Relaxed structures from a DFT study of Mo((CH3)3CN)2(N(CH3)2)2 adsorbed on Si-terminated tetragonal MoSi2(112)

They can include metastable forms and reference structures, such as a clean host or a free molecule. Learned potentials proposed many of the starting structures, and made any amorphous part.

A slab (C12H30Mo33N4Si80), relaxed in rev-vdW-DF2 with the first 64 atoms held:
159
Lattice="12.8556 0 0 -0.0108 12.8556 0 0 0 27.5" pbc="T T F"
Si 0.033 0.033 6
Si 6.461 0.033 6
Si 3.244 3.247 6
Si 9.672 3.247 6
Si 0.028 6.461 6
Si 6.456 6.461 6
Si 3.239 9.675 6
Si 9.667 9.675 6
Si 4.03 0.817 6.673
Si 10.458 0.817 6.673
Si 0.814 4.031 6.673
Si 7.242 4.031 6.673
Si 4.025 7.245 6.673
Si 10.453 7.245 6.673
Si 0.808 10.459 6.673
Si 7.236 10.459 6.673
Mo 1.63 1.631 7.321
Mo 8.058 1.631 7.321
Mo 4.841 4.845 7.321
Mo 11.269 4.845 7.321
Mo 1.624 8.059 7.321
Mo 8.052 8.059 7.321
Mo 4.836 11.273 7.321
Mo 11.263 11.273 7.321
Si 5.657 2.445 7.968
Si 12.085 2.445 7.968
Si 2.44 5.659 7.968
Si 8.868 5.659 7.968
Si 5.652 8.873 7.968
Si 12.079 8.873 7.968
Si 2.435 12.087 7.968
Si 8.863 12.087 7.968
Si 0.015 0.015 8.641
Si 6.443 0.015 8.641
Si 3.226 3.229 8.641
Si 9.654 3.229 8.641
Si 0.01 6.443 8.641
Si 6.438 6.443 8.641
Si 3.221 9.657 8.641
Si 9.649 9.657 8.641
Mo 4.042 0.829 9.289
Mo 10.47 0.829 9.289
Mo 0.826 4.043 9.289
Mo 7.253 4.043 9.289
Mo 4.037 7.257 9.289
Mo 10.465 7.257 9.289
Mo 0.82 10.471 9.289
Mo 7.248 10.471 9.289
Si 1.642 1.643 9.937
Si 8.069 1.643 9.937
Si 4.853 4.857 9.937
Si 11.281 4.857 9.937
Si 1.636 8.071 9.937
Si 8.064 8.071 9.937
Si 4.847 11.285 9.937
Si 11.275 11.285 9.937
Si 5.639 2.427 10.609
Si 12.066 2.427 10.609
Si 2.422 5.641 10.609
Si 8.85 5.641 10.609
Si 5.633 8.855 10.609
Si 12.061 8.855 10.609
Si 2.417 12.069 10.609
Si 8.845 12.069 10.609
Mo 0.024 0.038 11.272
Mo 6.46 0.027 11.255
Mo 3.224 3.236 11.265
Mo 9.684 3.232 11.292
Mo 0.023 6.451 11.253
Mo 6.441 6.45 11.261
Mo 3.233 9.657 11.264
Mo 9.663 9.668 11.253
Si 4.008 0.833 11.833
Si 7.22 4.067 11.838
Si 10.476 7.225 11.834
Si 7.234 10.446 11.844
Si 10.477 0.847 11.908
Si 0.81 4.032 11.871
Si 4.02 7.24 11.854
Si 0.799 10.48 11.853
Si 8.101 1.562 12.616
Si 11.286 11.243 12.624
Si 1.619 1.611 12.705
Si 11.291 4.86 12.694
Si 1.638 8.039 12.733
Si 8.045 8.07 12.684
Si 4.854 11.251 12.676
Si 4.863 4.828 12.757
Mo 5.613 2.375 13.174
Mo 2.41 5.629 13.155
Mo 8.843 5.65 13.152
Mo 5.617 8.83 13.179
Mo 12.032 8.842 13.178
Mo 2.407 12.034 13.159
Mo 8.834 12.025 13.152
Mo 12.033 2.397 13.353
Si 6.546 0.001 13.835
Si 3.259 3.208 13.829
Si 0.016 6.435 13.83
Si 9.66 9.73 13.837
Si 6.525 6.411 13.886
Si 3.291 9.626 13.864
Si 0.239 0.042 14.216
Si 7.574 3.526 14.177
Si 4.226 0.483 14.265
Si 9.921 3.6 14.306
Si 4.162 6.962 14.327
Si 10.172 7.417 14.277
Si 0.953 10.194 14.302
Si 7.183 10.392 14.333
Si 10.648 0.313 14.486
Si 0.943 3.919 14.511
H 2.287 1.768 15.886
Mo 11.944 2.296 15.85
H 11.671 5.499 15.921
N 0.544 0.571 16.069
H 8.089 1.05 16.071
N 10.606 0.865 16.203
N 0.56 3.633 16.224
N 10.334 3.865 16.161
H 2.579 0.085 16.41
H 9.837 11.085 16.422
C 1.897 0.947 16.494
H 3.21 4.404 16.505
H 10.029 5.937 16.481
H 1.483 6.225 16.471
C 10.837 5.188 16.558
H 12.118 11.804 16.551
H 8.703 2.674 16.827
H 8.389 4.429 16.775
H 0.982 11.524 16.874
C 0.173 12.277 16.916
H 7.704 12.4 16.893
C 8.25 0.497 17.006
C 9.143 3.651 17.003
C 9.77 0.253 17.288
C 2.744 4.005 17.419
C 1.22 4.264 17.412
C 1.083 5.804 17.406
C 9.923 11.572 17.406
H 3.002 2.946 17.51
H 0.054 6.152 17.535
H 1.863 1.254 17.552
H 11.165 5.145 17.608
H 7.776 1.05 17.831
H 10.866 11.274 17.879
H 9.109 11.188 18.038
H 0.05 12.584 17.968
H 9.41 3.756 18.068
H 1.68 6.212 18.236
H 3.186 4.535 18.275
C 10.185 0.86 18.637
H 10.06 1.948 18.655
H 0.742 2.596 18.743
C 0.592 3.685 18.688
H 12.366 3.883 18.725
H 11.238 0.631 18.858
H 9.57 0.432 19.443
H 1.05 4.136 19.581

A slab (C12H30Mo33N4Si80), relaxed in rev-vdW-DF2 with the first 64 atoms held:
159
Lattice="12.8556 0 0 -0.0108 12.8556 0 0 0 27.5" pbc="T T F"
Si 0.033 0.033 6
Si 6.461 0.033 6
Si 3.244 3.247 6
Si 9.672 3.247 6
Si 0.028 6.461 6
Si 6.456 6.461 6
Si 3.239 9.675 6
Si 9.667 9.675 6
Si 4.03 0.817 6.673
Si 10.458 0.817 6.673
Si 0.814 4.031 6.673
Si 7.242 4.031 6.673
Si 4.025 7.245 6.673
Si 10.453 7.245 6.673
Si 0.808 10.459 6.673
Si 7.236 10.459 6.673
Mo 1.63 1.631 7.321
Mo 8.058 1.631 7.321
Mo 4.841 4.845 7.321
Mo 11.269 4.845 7.321
Mo 1.624 8.059 7.321
Mo 8.052 8.059 7.321
Mo 4.836 11.273 7.321
Mo 11.263 11.273 7.321
Si 5.657 2.445 7.968
Si 12.085 2.445 7.968
Si 2.44 5.659 7.968
Si 8.868 5.659 7.968
Si 5.652 8.873 7.968
Si 12.079 8.873 7.968
Si 2.435 12.087 7.968
Si 8.863 12.087 7.968
Si 0.015 0.015 8.641
Si 6.443 0.015 8.641
Si 3.226 3.229 8.641
Si 9.654 3.229 8.641
Si 0.01 6.443 8.641
Si 6.438 6.443 8.641
Si 3.221 9.657 8.641
Si 9.649 9.657 8.641
Mo 4.042 0.829 9.289
Mo 10.47 0.829 9.289
Mo 0.826 4.043 9.289
Mo 7.253 4.043 9.289
Mo 4.037 7.257 9.289
Mo 10.465 7.257 9.289
Mo 0.82 10.471 9.289
Mo 7.248 10.471 9.289
Si 1.642 1.643 9.937
Si 8.069 1.643 9.937
Si 4.853 4.857 9.937
Si 11.281 4.857 9.937
Si 1.636 8.071 9.937
Si 8.064 8.071 9.937
Si 4.847 11.285 9.937
Si 11.275 11.285 9.937
Si 5.639 2.427 10.609
Si 12.066 2.427 10.609
Si 2.422 5.641 10.609
Si 8.85 5.641 10.609
Si 5.633 8.855 10.609
Si 12.061 8.855 10.609
Si 2.417 12.069 10.609
Si 8.845 12.069 10.609
Mo 3.241 3.23 11.248
Mo 0.014 6.455 11.249
Mo 0.02 0.02 11.259
Mo 6.454 0.023 11.254
Mo 9.663 3.235 11.256
Mo 6.444 6.462 11.279
Mo 3.242 9.661 11.271
Mo 9.653 9.664 11.252
Si 4.025 0.819 11.848
Si 10.45 0.819 11.844
Si 0.806 4.02 11.844
Si 10.445 7.243 11.849
Si 4.015 7.251 11.84
Si 0.802 10.459 11.839
Si 7.236 4.031 11.858
Si 7.229 10.454 11.866
Si 1.643 1.629 12.733
Si 8.071 1.624 12.731
Si 4.838 4.833 12.732
Si 11.285 4.841 12.723
Si 1.652 8.04 12.743
Si 8.062 8.058 12.74
Si 4.857 11.274 12.74
Si 11.277 11.261 12.729
Mo 2.396 5.607 13.136
Mo 5.614 2.409 13.177
Mo 12.044 2.403 13.176
Mo 8.83 5.613 13.17
Mo 12.04 8.823 13.172
Mo 2.398 12.046 13.159
Mo 8.825 12.048 13.157
Mo 5.617 8.844 13.285
Si 3.252 3.207 13.846
Si 0.061 6.421 13.845
Si 9.679 9.618 13.817
Si 6.464 12.847 13.837
Si 9.704 3.202 13.852
Si 6.49 6.429 13.856
Si 3.272 9.651 13.871
Si 0.057 12.849 13.858
Si 4.095 0.633 14.328
Si 10.547 0.598 14.309
Si 7.348 3.805 14.344
Si 0.865 3.897 14.321
Si 10.539 7.043 14.332
Si 0.897 10.237 14.292
Si 4.141 6.966 14.368
Si 7.351 10.297 14.509
N 4.116 7.026 16.195
H 8.233 7.58 16.192
H 2.338 8.187 16.215
N 7.222 10.211 16.247
H 9.933 11.018 16.155
H 8.219 12.804 16.202
Mo 5.678 8.943 16.305
H 3.925 4.906 16.362
H 5.599 5.52 16.499
H 2.09 6.451 16.549
H 2.247 11.218 16.502
C 2.764 7.311 16.72
C 4.553 5.728 16.758
H 7.869 6.088 17.087
H 9.726 9.511 17.095
C 9.543 10.596 17.092
H 4.399 12.469 17.05
C 7.905 7.193 17.169
N 4.483 9.806 17.239
C 7.841 12.43 17.163
H 6.779 12.698 17.241
C 8.047 10.91 17.281
N 6.613 7.735 17.545
H 1.738 9.806 17.48
C 2.235 10.784 17.511
H 2.825 7.509 17.803
H 4.444 5.741 17.852
H 8.676 7.449 17.925
H 10.116 11.045 17.919
H 8.403 0.09 17.965
C 3.665 10.683 18.062
C 4.277 12.094 18.078
H 1.643 11.448 18.159
H 5.251 12.103 18.581
H 3.601 12.776 18.616
C 7.66 10.456 18.695
H 6.575 10.479 18.847
C 6.223 7.362 18.888
H 8.018 9.438 18.894
H 6.294 6.267 19.027
H 5.196 7.681 19.101
H 8.132 11.126 19.43
H 3.166 9.111 19.499
C 3.633 10.107 19.49
H 6.895 7.827 19.636
H 4.645 10.027 19.909
H 3.04 10.77 20.138

A slab (C12H30Mo33N4Si80), relaxed in rev-vdW-DF2 with the first 64 atoms held:
159
Lattice="12.8556 0 0 -0.0108 12.8556 0 0 0 27.5" pbc="T T F"
Si 0.033 0.033 6
Si 6.461 0.033 6
Si 3.244 3.247 6
Si 9.672 3.247 6
Si 0.028 6.461 6
Si 6.456 6.461 6
Si 3.239 9.675 6
Si 9.667 9.675 6
Si 4.03 0.817 6.673
Si 10.458 0.817 6.673
Si 0.814 4.031 6.673
Si 7.242 4.031 6.673
Si 4.025 7.245 6.673
Si 10.453 7.245 6.673
Si 0.808 10.459 6.673
Si 7.236 10.459 6.673
Mo 1.63 1.631 7.321
Mo 8.058 1.631 7.321
Mo 4.841 4.845 7.321
Mo 11.269 4.845 7.321
Mo 1.624 8.059 7.321
Mo 8.052 8.059 7.321
Mo 4.836 11.273 7.321
Mo 11.263 11.273 7.321
Si 5.657 2.445 7.968
Si 12.085 2.445 7.968
Si 2.44 5.659 7.968
Si 8.868 5.659 7.968
Si 5.652 8.873 7.968
Si 12.079 8.873 7.968
Si 2.435 12.087 7.968
Si 8.863 12.087 7.968
Si 0.015 0.015 8.641
Si 6.443 0.015 8.641
Si 3.226 3.229 8.641
Si 9.654 3.229 8.641
Si 0.01 6.443 8.641
Si 6.438 6.443 8.641
Si 3.221 9.657 8.641
Si 9.649 9.657 8.641
Mo 4.042 0.829 9.289
Mo 10.47 0.829 9.289
Mo 0.826 4.043 9.289
Mo 7.253 4.043 9.289
Mo 4.037 7.257 9.289
Mo 10.465 7.257 9.289
Mo 0.82 10.471 9.289
Mo 7.248 10.471 9.289
Si 1.642 1.643 9.937
Si 8.069 1.643 9.937
Si 4.853 4.857 9.937
Si 11.281 4.857 9.937
Si 1.636 8.071 9.937
Si 8.064 8.071 9.937
Si 4.847 11.285 9.937
Si 11.275 11.285 9.937
Si 5.639 2.427 10.609
Si 12.066 2.427 10.609
Si 2.422 5.641 10.609
Si 8.85 5.641 10.609
Si 5.633 8.855 10.609
Si 12.061 8.855 10.609
Si 2.417 12.069 10.609
Si 8.845 12.069 10.609
Mo 9.663 3.238 11.248
Mo 6.448 6.448 11.249
Mo 0.016 0.026 11.265
Mo 6.459 0.022 11.267
Mo 3.236 3.235 11.257
Mo 0.02 6.445 11.257
Mo 3.224 9.67 11.251
Mo 9.655 9.668 11.27
Si 10.454 0.809 11.839
Si 7.243 4.024 11.849
Si 4.02 7.232 11.849
Si 10.445 7.251 11.848
Si 0.813 10.452 11.848
Si 7.216 10.469 11.835
Si 4.026 0.817 11.857
Si 0.812 4.03 11.852
Si 1.643 1.624 12.733
Si 11.29 4.844 12.718
Si 4.84 4.856 12.73
Si 8.052 8.046 12.707
Si 1.629 8.071 12.729
Si 11.26 11.288 12.73
Si 8.061 1.642 12.751
Si 4.854 11.263 12.764
Mo 5.608 8.825 13.149
Mo 5.625 2.403 13.173
Mo 12.044 2.411 13.169
Mo 2.402 5.614 13.181
Mo 8.82 5.623 13.173
Mo 12.042 8.83 13.161
Mo 2.39 12.047 13.179
Mo 8.825 12.047 13.24
Si 9.647 3.266 13.798
Si 6.413 6.486 13.845
Si 3.208 9.69 13.849
Si 12.836 0.049 13.856
Si 3.268 3.2 13.853
Si 0.062 6.423 13.854
Si 9.722 9.65 13.861
Si 6.473 12.85 13.862
Si 4.112 0.624 14.344
Si 0.893 3.814 14.334
Si 7.039 4.122 14.333
Si 10.561 7.008 14.317
Si 3.868 7.313 14.329
Si 7.398 10.165 14.344
Si 0.629 10.518 14.325
Si 10.259 0.894 14.393
H 8.248 1.981 16.182
N 7.398 10.302 16.216
N 10.105 0.927 16.268
H 5.283 10.058 16.29
H 5.835 11.757 16.328
H 9.695 3.013 16.433
H 8.601 8.558 16.43
H 11.976 8.683 16.487
Mo 9.023 11.821 16.543
H 6.842 8.28 16.585
H 12.085 0.277 16.663
C 9.224 2.045 16.685
C 6.057 10.741 16.683
H 11.838 2.042 16.782
C 7.667 8.974 16.828
C 11.389 1.056 16.995
N 10.369 10.785 16.991
H 0.167 10.935 17.117
H 10.525 8.093 17.342
C 11.461 8.657 17.457
H 9.073 2.002 17.769
H 6.033 10.724 17.779
H 7.739 9.079 17.922
C 11.197 10.084 17.967
N 8.235 12.409 18.008
H 11.213 0.957 18.078
C 12.543 10.818 18.101
H 12.097 8.123 18.181
H 5.71 0.439 18.357
H 6.813 1.834 18.37
H 12.414 11.807 18.559
H 0.357 10.223 18.74
C 6.48 0.96 18.945
C 7.658 0.016 19.252
H 9.551 9.483 19.265
C 10.5 10.034 19.331
H 9.069 1.671 19.614
H 6.321 11.15 19.589
H 10.292 11.048 19.696
H 6.022 1.313 19.881
C 8.723 0.749 20.097
H 11.146 9.524 20.061
C 7.15 11.67 20.083
H 9.593 0.103 20.278
H 7.961 10.952 20.261
H 8.286 1.024 21.068
H 6.785 12.032 21.056

A slab (C12H30Mo33N4Si80), relaxed in rev-vdW-DF2 with the first 64 atoms held:
159
Lattice="12.8556 0 0 -0.0108 12.8556 0 0 0 27.5" pbc="T T F"
Si 0.033 0.033 6
Si 6.461 0.033 6
Si 3.244 3.247 6
Si 9.672 3.247 6
Si 0.028 6.461 6
Si 6.456 6.461 6
Si 3.239 9.675 6
Si 9.667 9.675 6
Si 4.03 0.817 6.673
Si 10.458 0.817 6.673
Si 0.814 4.031 6.673
Si 7.242 4.031 6.673
Si 4.025 7.245 6.673
Si 10.453 7.245 6.673
Si 0.808 10.459 6.673
Si 7.236 10.459 6.673
Mo 1.63 1.631 7.321
Mo 8.058 1.631 7.321
Mo 4.841 4.845 7.321
Mo 11.269 4.845 7.321
Mo 1.624 8.059 7.321
Mo 8.052 8.059 7.321
Mo 4.836 11.273 7.321
Mo 11.263 11.273 7.321
Si 5.657 2.445 7.968
Si 12.085 2.445 7.968
Si 2.44 5.659 7.968
Si 8.868 5.659 7.968
Si 5.652 8.873 7.968
Si 12.079 8.873 7.968
Si 2.435 12.087 7.968
Si 8.863 12.087 7.968
Si 0.015 0.015 8.641
Si 6.443 0.015 8.641
Si 3.226 3.229 8.641
Si 9.654 3.229 8.641
Si 0.01 6.443 8.641
Si 6.438 6.443 8.641
Si 3.221 9.657 8.641
Si 9.649 9.657 8.641
Mo 4.042 0.829 9.289
Mo 10.47 0.829 9.289
Mo 0.826 4.043 9.289
Mo 7.253 4.043 9.289
Mo 4.037 7.257 9.289
Mo 10.465 7.257 9.289
Mo 0.82 10.471 9.289
Mo 7.248 10.471 9.289
Si 1.642 1.643 9.937
Si 8.069 1.643 9.937
Si 4.853 4.857 9.937
Si 11.281 4.857 9.937
Si 1.636 8.071 9.937
Si 8.064 8.071 9.937
Si 4.847 11.285 9.937
Si 11.275 11.285 9.937
Si 5.639 2.427 10.609
Si 12.066 2.427 10.609
Si 2.422 5.641 10.609
Si 8.85 5.641 10.609
Si 5.633 8.855 10.609
Si 12.061 8.855 10.609
Si 2.417 12.069 10.609
Si 8.845 12.069 10.609
Mo 3.232 3.234 11.247
Mo 0.026 0.027 11.253
Mo 6.449 0.023 11.253
Mo 9.667 3.237 11.263
Mo 0.02 6.446 11.257
Mo 6.437 6.44 11.268
Mo 3.229 9.67 11.258
Mo 9.642 9.654 11.321
Si 4.026 0.808 11.849
Si 0.807 4.025 11.85
Si 7.296 3.998 11.828
Si 10.45 7.245 11.844
Si 3.992 7.3 11.823
Si 0.789 10.478 11.845
Si 10.472 0.799 11.856
Si 7.235 10.459 11.866
Si 4.783 4.782 12.54
Si 8.02 8.024 12.603
Si 11.268 4.853 12.745
Si 1.623 1.622 12.751
Si 8.06 1.662 12.786
Si 1.649 8.048 12.759
Si 4.849 11.27 12.754
Si 11.28 11.286 12.799
Mo 12.047 8.829 13.15
Mo 5.606 2.428 13.175
Mo 12.045 2.418 13.168
Mo 2.42 5.607 13.175
Mo 8.836 5.656 13.157
Mo 5.65 8.836 13.15
Mo 2.405 12.046 13.165
Mo 8.823 12.054 13.168
Si 6.47 0.042 13.827
Si 3.211 3.208 13.845
Si 0.037 6.456 13.842
Si 0.018 0.016 13.865
Si 9.629 3.321 13.89
Si 3.316 9.621 13.87
Si 9.73 9.72 13.968
Si 6.782 4.468 14.132
Si 4.473 6.774 14.116
Si 3.998 0.753 14.325
Si 10.253 0.917 14.318
Si 0.768 3.981 14.328
Si 0.936 10.216 14.289
Si 10.464 7.17 14.392
Si 7.191 10.425 14.457
Si 6.905 6.908 14.64
N 10.397 7.265 16.215
Mo 8.66 8.91 16.178
H 5.267 9.176 16.187
H 9.23 5.509 16.339
N 7.278 7.356 16.312
H 11.967 8.672 16.29
N 6.908 10.495 16.257
H 4.833 10.886 16.438
H 8.172 12.165 16.528
H 11.989 11.203 16.561
H 10.968 5.267 16.66
H 4.699 6.248 16.74
H 12.457 6.998 16.66
C 5.565 10.096 16.694
H 6.425 12.512 16.674
H 6.703 4.679 16.788
C 10.11 5.949 16.814
C 11.658 7.753 16.795
C 7.221 11.776 16.899
N 9.689 10.046 17.073
H 10.01 12.783 17.331
C 6.681 6.744 17.542
H 4.764 7.857 17.506
C 5.139 6.832 17.566
C 11.947 10.884 17.614
C 6.995 5.238 17.693
H 12.501 9.948 17.725
H 5.554 9.951 17.787
H 8.049 5.037 17.902
H 9.944 6.062 17.898
H 11.527 7.932 17.872
H 7.266 11.638 17.991
C 10.474 10.77 18.076
H 12.457 11.646 18.222
C 9.995 12.225 18.279
H 6.404 4.828 18.526
H 4.766 6.39 18.503
H 6.974 8.56 18.725
H 8.994 12.277 18.719
H 8.351 7.426 18.772
C 7.251 7.495 18.754
H 10.692 12.717 18.972
H 10.723 9.004 19.358
C 10.369 10.042 19.428
H 6.872 7.069 19.695
H 9.324 10.026 19.772
H 10.977 10.562 20.184
